Relaxed structures: amorphous Al71B24Ti5 oxide

A learned potential made each cell by melting and quenching, and DFT then relaxed it at 0 K.

A cell of the glass, with its volume free (Al28B10O61Ti2), relaxed in r2SCAN+rVV10:
101
Lattice="10.3855 0 0 0 10.3855 0 0 0 10.3855" pbc="T T T"
Al 7.014 0.648 0.08
Al 8.229 7.818 0.095
O 3.046 0.856 0.189
O 0.023 6.371 0.346
Al 2.354 2.499 0.481
O 8.923 0.31 0.677
O 5.672 6.825 0.729
Al 5.643 3.636 0.833
O 6.792 2.234 1.005
O 3.998 2.941 1.052
O 9.121 3.942 1.197
O 0.887 2.756 1.333
O 5.553 10.346 1.278
Al 4.301 1.169 1.502
B 9.986 2.967 1.764
O 8.705 7.995 1.759
O 0.6 8.851 1.947
Al 10.303 7.138 2.014
Al 4.845 7.394 2.094
Al 9.232 9.698 2.091
O 6.328 4.255 2.349
B 6.22 9.716 2.341
Al 7.656 2.962 2.494
O 3.213 8.073 2.542
O 2.896 0.567 2.646
O 7.413 10.287 2.701
O 9.318 2.326 2.756
Al 2.044 9.37 2.778
O 5.74 8.621 2.926
O 4.767 1.697 3.215
O 1.385 6.257 3.154
O 4.459 6.071 3.299
O 9.579 6.286 3.61
B 3.571 1.192 3.683
Al 5.649 4.889 3.844
Al 2.944 6.814 3.788
O 9.52 10.015 3.773
B 0.42 5.978 4.133
O 7.114 2.762 4.275
O 1.737 9.488 4.495
Al 7.859 10.232 4.462
O 7.024 5.556 4.741
Al 5.527 1.932 4.887
O 6.192 0.264 5.004
O 3.357 1.297 4.988
O 4.844 3.762 5.002
O 7.43 8.507 4.974
Ti 8.375 6.967 5.224
Al 0.042 9.753 5.228
O 0.783 5.687 5.412
O 2.789 7.153 5.515
O 10.108 8.033 5.633
Al 7.454 3.87 5.706
Al 5.835 9.054 5.78
O 8.867 0.376 5.934
O 9.009 4.605 5.903
Al 2.694 10.337 5.887
O 4.013 9.142 5.995
O 5.248 7.261 6.174
O 1 0.25 6.427
B 3.856 7.711 6.389
B 8.851 1.635 6.499
Al 1.144 7.333 6.497
O 7.624 2.235 6.69
O 5.212 1.928 6.753
Al 4.848 3.636 6.795
O 9.937 2.348 6.85
O 7.991 6.812 6.93
O 6.343 4.514 7.024
Ti 10.353 4.694 7.003
O 1.533 3.618 7.145
Al 6.353 6.245 7.164
O 6.296 9.586 7.428
Al 6.524 1.051 7.701
O 3.331 7.374 7.698
O 2.735 0.304 7.806
O 1.137 8.771 7.834
B 1.287 10.22 7.776
O 0.512 6.323 7.862
O 3.716 4.144 7.97
B 2.502 3.669 8.117
Al 0.407 2.464 8.364
O 0.452 0.652 8.772
O 7.964 0.858 8.841
O 9.867 4.028 8.843
O 5.976 6.863 8.763
Al 5.932 8.636 8.874
B 3.259 7.917 8.954
Al 3.86 0.291 9.141
O 5.499 0.956 9.246
O 1.981 2.999 9.236
Al 0.653 7.498 9.271
O 4.222 8.922 9.284
Al 9.34 10.288 9.41
O 9.566 8.522 9.487
O 2.323 7.588 9.847
O 5.852 4.713 9.928
B 6.223 6.042 10.05
O 7.849 6.124 10.111
O 7.067 9.092 10.094
Al 9.286 5.032 10.227

A cell of the glass, with its volume free (Al29B9O61Ti2), relaxed in r2SCAN+rVV10:
101
Lattice="10.3101 0 0 0 10.3101 0 0 0 10.3101" pbc="T T T"
O 7.397 0.948 0.14
Al 1.383 1.565 0.288
Al 1.812 4.427 0.281
B 8.078 5.703 0.311
O 10.062 2.061 0.725
O 4.729 6.983 0.715
Al 7.597 9.451 0.705
O 4.279 1.041 0.803
Al 4.271 2.875 0.906
O 3.415 9.127 0.875
O 3.642 4.701 0.973
O 7.826 6.529 1.313
O 0.506 7.812 1.311
B 3.462 0.049 1.426
O 2.01 0.582 1.57
O 0.988 4.108 1.788
O 9.015 9.925 1.963
Al 4.215 6.077 2.211
O 6.845 8.76 2.215
O 5.432 2.73 2.389
Al 9.885 3.069 2.377
O 8.258 3.555 2.35
O 5.798 5.3 2.505
Al 6.57 6.953 2.46
Al 0.084 8.948 2.555
O 2.84 2.614 2.84
Al 6.688 3.873 2.918
O 4.143 0.136 2.952
Al 1.698 1.062 3.321
Al 2.008 4.259 3.311
O 2.747 5.963 3.306
O 4.92 7.405 3.264
Al 7.943 9.533 3.362
Al 4.354 1.852 3.457
O 0.058 1.766 3.572
O 1.245 9.634 3.652
O 9.194 8.244 3.795
Al 4.814 9.044 3.812
O 0.321 4.262 4.113
O 7.518 6.568 4.06
B 8.688 7.168 4.427
O 6.422 9.386 4.579
O 8.211 0.44 4.685
O 6.868 3.949 4.781
Al 2.9 7.081 4.755
O 2.535 1.064 4.931
O 2.831 3.943 4.922
O 3.534 8.716 4.963
O 4.897 2.266 5.093
Al 9.721 1.471 5.345
B 6.997 0.072 5.364
B 0.579 3.962 5.418
Al 1.917 9.597 5.398
O 9.139 6.644 5.605
O 1.395 7.736 5.552
Ti 7.467 5.425 5.752
Al 3.273 2.401 5.875
Al 6.501 2.444 5.921
O 0.282 0.082 6.142
O 0.518 2.791 6.06
B 2.657 4.743 6.123
O 1.177 5.087 6.137
O 3.447 5.992 6.116
O 8.366 2.334 6.267
O 6.433 0.696 6.372
Al 0.39 6.664 6.452
O 6.221 6.293 6.617
O 8.718 4.625 7.026
O 2.978 3.813 7.139
B 8.223 3.256 7.346
O 2.47 9.757 7.255
O 6.682 3.427 7.426
Al 4.65 6.345 7.396
O 3.419 1.6 7.484
B 3.456 0.246 7.824
Al 0.788 10.287 7.823
O 0.019 6.443 8.115
Al 2.216 2.789 8.383
Al 9.753 4.751 8.584
O 4.689 5.064 8.648
O 4.055 7.443 8.624
O 9.323 0.272 8.72
O 8.807 3.031 8.655
O 4.351 10.192 8.756
O 1.317 1.278 8.867
O 0.48 8.838 8.892
O 0.991 3.991 9
Al 6.076 4.039 8.989
B 9.504 9.306 9.198
Al 8.837 1.674 9.799
O 5.43 2.661 9.811
O 7.213 5.001 9.842
Al 5.617 0.787 9.908
Al 3.834 6.05 9.867
O 8.721 8.525 9.931
Ti 0.382 7.14 9.999
Al 4.527 8.564 9.958
O 2.01 6.159 10.061
O 6.08 9.321 10.106
O 2.659 2.807 10.222
O 9.457 5.59 10.199

A cell of the glass, with its volume free (Al28B10O61Ti2), relaxed in r2SCAN+rVV10:
101
Lattice="10.1917 0 0 0 10.1917 0 0 0 10.1917" pbc="T T T"
Al 7.484 1.442 0.04
O 2.231 2.961 0.079
O 0.109 8.522 0.231
Al 1.321 9.719 0.319
O 10.068 3.656 0.586
B 4.321 5.151 0.66
B 6.614 9.131 0.74
O 3.951 1.554 0.811
O 5.716 5.461 0.912
O 3.355 6.067 0.939
O 2.81 8.983 0.928
Al 9.077 7.499 1.014
O 7.474 8.143 0.973
B 3.081 2.76 1.195
O 8.005 4.972 1.188
O 0.86 0.906 1.309
O 4.173 3.773 1.319
O 5.507 9.36 1.488
Al 3.966 10.178 1.604
O 7.594 1.138 1.714
Al 2.98 7.434 1.842
Al 9.366 4.19 2.153
O 2.49 2.736 2.509
Al 6.734 5.333 2.47
O 0.63 5.258 2.713
O 9.413 7.146 2.703
Al 1.508 1.231 2.867
O 3.077 0.314 3.144
O 10.187 2.878 3.124
O 1.662 7.42 3.051
Al 6.809 1.136 3.211
O 4.048 7.874 3.201
O 5.289 1.987 3.296
B 0.481 6.617 3.268
Al 4.322 3.475 3.546
Al 1.5 3.925 3.508
O 8.217 4.69 3.5
O 6.866 6.91 3.512
O 5.559 4.775 3.746
Al 5.668 8.254 3.828
O 0.336 0.53 4.018
O 3.009 4.729 4.029
O 6.002 9.963 4.07
Al 8.515 6.276 4.222
O 8.046 1.791 4.372
Al 4.384 0.771 4.55
Al 2.71 8.202 4.451
Al 9.894 2.102 4.742
O 0.035 6.485 4.736
O 3.665 2.44 4.945
O 1.353 2.79 5.008
O 1.074 8.795 5.142
Al 5.951 5.879 5.156
B 0.525 10.022 5.194
B 7.75 2.637 5.411
O 3.661 9.449 5.371
O 5.391 7.558 5.456
Al 3.2 5.29 5.68
O 2.467 6.861 5.732
B 2.545 2.627 5.821
O 6.485 2.871 5.829
O 7.612 5.87 5.794
O 8.93 2.944 6.103
Al 0.781 7.325 6.24
O 0.225 0.502 6.33
O 4.824 5.226 6.401
O 5.082 1.108 6.558
O 2.593 3.925 6.615
O 2.559 1.513 6.765
B 6.225 1.877 6.804
Ti 4.652 8.705 6.967
O 9.689 6.623 7.311
Al 1.643 0.018 7.54
B 3.865 1.193 7.482
Al 8.149 5.774 7.457
O 6.3 9.111 7.586
O 7.195 1.703 7.723
O 1.09 8.47 7.692
Al 8.876 2.574 7.933
O 3.537 10.034 7.924
O 4.215 7.357 8.018
Al 4.948 5.8 8.093
O 0.52 2.987 8.329
O 4.081 2.278 8.374
O 8.467 8.762 8.435
Ti 2.245 3.696 8.472
O 8.551 4.309 8.501
O 6.667 5.823 8.503
B 7.257 9.262 8.518
Al 9.936 7.846 8.715
O 1.547 5.259 8.836
O 1.26 0.589 9.135
O 4.299 4.632 9.315
Al 10.101 4.81 9.436
O 9.012 1.637 9.454
O 6.807 9.971 9.748
O 9.419 6.412 9.817
Al 4.753 2.813 9.879
Al 7.039 4.729 9.932
O 6.501 2.964 9.989
Al 0.508 2.046 10.063

A cell of the glass, with its volume free (Al29B9O61Ti2), relaxed in r2SCAN+rVV10:
101
Lattice="10.3025 0 0 0 10.3025 0 0 0 10.3025" pbc="T T T"
Al 5.867 8.698 0.017
O 5.002 6.964 0.11
B 7.87 0.968 0.24
Al 9.737 3.464 0.159
B 8.591 8.836 0.174
O 9.115 1.534 0.437
O 1.801 0.07 0.488
O 6.862 1.866 0.533
O 9.931 9.363 0.498
O 4.009 1.832 0.573
Al 1.198 8.529 1.133
O 8.245 4.07 1.199
O 7.896 8.084 1.164
Al 0.816 5.416 1.443
O 2.563 5.601 1.482
O 5.618 9.643 1.535
O 0.499 3.482 1.656
Ti 3.956 6.654 1.661
O 3.005 8.311 1.711
O 0.152 7.137 1.786
Al 7.493 2.603 2.143
Al 4.13 2.207 2.338
O 5.346 5.364 2.267
O 5.763 2.966 2.492
Al 8.907 7.662 2.599
B 5.818 9.036 2.687
O 7.826 1.038 2.818
Al 8.536 4.874 2.752
O 5.43 7.737 2.852
O 1.153 9.388 2.932
Al 2.876 9.514 2.977
B 5.179 4.19 3.061
O 3.77 3.759 3.223
O 10.26 5.21 3.229
O 7.792 6.359 3.236
O 3.659 0.806 3.313
Al 0.086 3.065 3.314
B 7.618 10.174 3.345
O 8.714 9.282 3.441
O 8.589 3.313 3.529
Al 6.082 6.306 3.708
O 3.52 6.504 3.811
O 6.389 9.683 3.791
O 0.256 1.368 4.041
Al 10.251 9.95 4.019
B 0.398 6.146 4.216
O 5.866 4.62 4.342
O 1.501 3.425 4.376
Al 2.735 4.794 4.39
O 9.942 7.272 4.386
B 4.078 7.585 4.459
O 3.651 8.905 4.469
O 1.451 5.898 4.957
Al 4.334 0.521 5.058
O 5.222 7.166 5.238
Al 1.341 1.99 5.31
O 5.272 2.068 5.363
Al 5.349 3.852 5.843
O 10.23 9.544 5.757
O 2.765 1.131 5.917
O 3.599 4.332 5.884
Al 9.855 7.759 6.112
O 5.196 10.175 6.47
B 4.815 6.885 6.592
O 8.23 7.492 6.552
O 0.253 2.027 6.698
O 8.03 0.781 6.811
Ti 6.369 1.405 6.891
Al 9.709 0.457 6.952
O 6.636 3.407 6.986
O 5.243 5.724 7.134
O 4.009 7.777 7.186
B 2.97 1.378 7.338
Al 2.869 4.305 7.496
O 0.542 7.299 7.526
O 1.135 4.597 7.589
O 3.133 2.616 7.82
Al 4.694 9.23 7.913
Al 0.141 3.227 8.016
O 3.003 0.304 8.144
Al 7.595 7.424 8.132
O 0.088 10.165 8.442
O 5.701 1.375 8.54
Al 7.225 4.214 8.479
O 6.245 8.455 8.532
O 8.84 3.571 8.744
O 3.204 5.484 8.764
O 7.044 5.907 8.791
Al 1.377 6.06 8.832
Al 0.199 8.434 8.861
Al 5.084 5.754 9.039
O 8.818 8.058 9.243
O 5.628 4.021 9.435
O 0.668 2.38 9.457
O 4.412 9.48 9.665
O 1.45 7.656 9.817
Al 3.264 0.417 9.943
Al 5.431 2.373 9.929
Al 0.288 0.712 10.06
O 0.338 5.143 10.058
O 7.649 9.994 10.161

A cell of the glass, with its volume free (Al28B10O61Ti2), relaxed in r2SCAN+rVV10:
101
Lattice="10.3683 0 0 0 10.3683 0 0 0 10.3683" pbc="T T T"
Ti 4.514 3.275 0.247
Al 4.557 8.707 0.234
Al 6.923 0.473 0.289
B 1.926 2.204 0.504
O 0.75 2.79 0.531
O 8.509 9.747 0.571
Al 1.573 9.864 0.81
O 6.068 4.752 0.853
B 8.559 3.556 1.08
O 2.203 1.107 1.395
O 9.517 4.588 1.394
O 3.443 3.597 1.719
O 6.187 0.396 1.864
O 7.838 2.838 1.922
O 4.775 8.338 1.99
Al 9.068 9.294 2.117
B 5.944 5.139 2.183
O 0.544 9.427 2.218
B 4.15 7.078 2.267
O 4.918 6.013 2.428
O 8.911 7.613 2.448
O 2.838 7.152 2.531
Al 2.928 1.292 3.022
B 6.738 0.054 3.056
Al 10.072 4.698 3.078
O 8.065 10.157 3.247
O 6.654 4.719 3.255
O 1.385 5.011 3.308
Al 2.86 3.802 3.387
O 2.936 9.959 3.471
B 8.494 7.03 3.551
O 4.199 2.259 3.691
O 9.552 3.131 3.725
Al 7.679 3.279 3.71
Al 4.486 9.076 3.7
O 1.761 2.389 3.8
Al 1.315 9.284 3.827
O 9.012 5.815 3.969
Al 2.307 6.379 4.013
O 5.751 10.199 4.068
O 7.426 7.419 4.413
Al 0.227 1.971 4.502
O 6.964 1.875 4.588
O 3.425 5.065 4.567
O 1.462 7.757 4.723
O 0.477 0.191 4.753
O 4.24 7.841 4.871
Al 5.184 1.645 5.009
Al 7.474 5.75 5.251
O 7.815 4.049 5.44
O 9.723 8.187 5.586
Al 7.945 1.387 5.982
Al 7.906 8.272 5.994
O 8.247 10.056 6.046
O 4.325 0.608 6.126
O 9.707 2.047 6.066
O 5.118 3.177 6.054
O 5.872 5.531 6.141
B 0.659 7.663 6.07
Ti 4.125 4.731 6.246
Al 10.062 9.821 6.254
Al 4.653 7.915 6.544
O 0.824 6.393 6.622
Al 6.642 3.858 6.747
O 8.176 6.572 6.713
O 2.782 3.835 7.002
O 6.29 8.429 6.971
O 1.045 8.821 6.977
B 3.555 0.13 7.106
O 7.238 2.233 7.297
B 10.193 1.798 7.384
O 3.942 6.5 7.48
O 3.713 9.119 7.512
O 9.995 0.5 7.743
O 2.497 0.654 7.795
O 0.395 2.736 8.117
Al 1.041 6.055 8.305
Al 2.099 3.143 8.42
Al 8.508 6.686 8.402
O 6.807 4.323 8.477
O 8.574 8.579 8.45
Al 2.035 9.297 8.484
B 3.505 6.92 8.744
Al 6.783 8.519 8.67
O 2.189 7.31 8.899
Al 7.331 2.615 9.048
O 9.824 5.851 9.13
O 1.537 4.649 9.231
O 7.999 0.963 9.315
O 4.383 4.479 9.346
O 6.968 6.843 9.281
Al 9.278 10.059 9.312
Al 5.884 5.468 9.547
O 4.456 7.101 9.742
O 0.636 9.701 9.716
O 5.931 9.49 9.843
O 2.879 2.364 9.855
Al 10.321 4.218 10.044
O 5.93 2.106 10.14
O 8.649 3.402 10.058
O 3.005 9.376 10.295

A cell of the glass, with its volume free (Al28B10O61Ti2), relaxed in r2SCAN+rVV10:
101
Lattice="10.0684 0 0 0 10.0684 0 0 0 10.0684" pbc="T T T"
O 5.831 5.028 0.027
O 3.272 4.102 0.086
O 8.567 6.242 0.102
O 6.764 2.49 0.171
O 5.454 9.955 0.239
O 2.832 8.965 0.262
Al 4.077 5.672 0.532
O 0.408 7.832 0.643
Al 3.787 0.29 0.807
Al 8.494 2.597 1.009
Al 0.993 6.164 1.04
O 7.534 8.447 1.019
O 4.955 7.27 1.185
O 0.236 0.211 1.322
Al 3.295 2.834 1.272
Al 6.1 3.75 1.349
O 2.296 1.381 1.365
O 2.669 6.373 1.438
B 0.906 1.352 1.503
O 0.222 2.569 1.717
Al 3.141 8.044 1.771
O 7.778 4.064 1.897
Al 8.427 5.75 1.862
O 7.904 1.306 2.156
O 4.846 2.77 2.247
Al 0.037 8.793 2.245
O 5.003 5.138 2.312
O 0.072 5.242 2.255
B 5.478 6.522 2.437
O 6.903 6.573 2.436
B 7.528 7.947 2.374
O 3.991 9.522 2.453
O 2.535 3.738 2.671
O 8.896 7.491 2.65
O 1.659 8.358 2.822
Al 0.844 3.844 3.059
O 6.823 8.884 3.247
Al 4.116 3.854 3.532
O 4.96 7.197 3.61
Ti 7.646 0.548 3.656
Al 5.057 9.076 3.829
O 9.3 9.612 3.83
O 1.636 0.885 4.145
Al 2.12 9.305 4.186
O 0.123 2.68 4.367
O 5.634 0.538 4.646
O 8.01 1.944 4.808
O 1.152 4.881 4.839
O 3.916 5.104 4.811
B 8.873 2.933 4.85
O 3.59 8.692 4.893
B 0.783 1.496 4.975
O 3.482 2.725 4.97
O 8.552 4.238 5.225
Al 4.854 6.495 5.257
Al 9.45 8.706 5.357
O 8.668 7.005 5.497
O 1.134 8.508 5.532
Al 2.634 4.198 5.638
O 5.896 3.058 5.717
Al 9.774 5.477 5.662
O 6.522 5.804 5.674
B 7.267 6.981 5.737
Ti 4.866 1.683 5.928
O 6.512 8.095 5.962
O 0.478 1.251 6.247
Al 7.078 4.107 6.525
Al 2.71 8.333 6.502
O 8.573 9.657 6.534
O 3.94 6.956 6.716
O 3.352 9.892 6.995
O 8.159 2.939 7.313
Al 6.956 9.336 7.258
O 2.51 4.429 7.366
O 10.052 5.587 7.367
O 3.332 2.021 7.485
O 5.987 0.772 7.607
Al 9.856 0.365 7.681
B 2.719 0.79 7.68
O 1.884 7.659 7.972
O 5.287 3.926 8.075
O 7.296 5.128 8.121
B 4.225 7.022 8.119
Al 1.759 5.859 8.178
O 1.606 0.482 8.456
B 8.65 2.568 8.488
Al 3.603 3.444 8.521
O 5.049 7.925 8.569
O 7.348 8.458 8.721
O 9.829 8.93 8.67
O 8.907 1.289 8.841
B 6.159 4.703 8.794
Al 9.172 5.156 8.903
O 3.576 6.128 8.919
Al 5.791 1.316 9.34
Al 1.399 8.834 9.304
O 9.014 3.488 9.499
O 0.862 5.362 9.589
Al 8.746 8.047 9.76
O 4.121 1.844 9.874
Al 6.033 8.342 10.002
